Relaxed surfaces of Zn4As3In2I5 (Pmm2)

Miller indices refer to the conventional cell with roughly a = 4.2 Å, b = 17.2 Å, c = 6.0 Å. A slab's termination, or an adsorbate's site, needn't be the most stable one. Unless it was free, the lattice is the bulk crystal's, which may come from another functional.

A (010) slab (6 As, 10 I, 4 In and 8 Zn atoms), relaxed in r2SCAN:
28
Lattice="6.1129 0 0 0 8.4957 0 0 0 31.3621" pbc="T T F"
I 4.67 6.519 6.692
Zn 0.355 6.523 8.345
I 1.568 0.153 9.223
I 1.57 4.397 9.224
I 4.73 2.275 11.284
I 4.744 6.523 11.282
Zn 0.394 0.153 11.585
Zn 0.396 4.398 11.585
As 1.521 0.163 13.664
As 1.52 4.387 13.665
In 3.055 2.275 13.831
In 3.008 6.523 13.86
Zn 0.007 0.151 15.681
As 4.88 2.275 15.691
Zn 0.007 4.399 15.682
As 4.88 6.523 15.671
In 3.008 2.275 17.502
In 3.055 6.523 17.531
As 1.52 0.139 17.697
As 1.521 4.411 17.698
Zn 0.396 0.15 19.777
Zn 0.394 4.401 19.777
I 4.744 2.275 20.08
I 4.73 6.523 20.078
I 1.57 0.149 22.139
I 1.568 4.401 22.14
Zn 0.355 2.275 23.017
I 4.67 2.272 24.67

A (010) slab (3 As, 5 I, 2 In and 4 Zn atoms), relaxed in r2SCAN with the first 7 atoms held:
14
Lattice="4.2478 0 0 0 6.1129 0 0 0 29.3359" pbc="T T F"
Zn 0 0.028 11.541
As 2.124 4.898 11.541
In 2.124 3.052 13.374
As 0 1.541 13.564
Zn 0 0.379 15.629
I 2.124 4.755 15.912
I 0 1.694 17.938
I 2.124 4.767 6.79
Zn 0 6.052 7.779
As 0 1.536 9.464
In 2.124 3 9.784
I 2.124 4.696 20.003
Zn 0 0.126 20.257
I 0 1.715 22.185
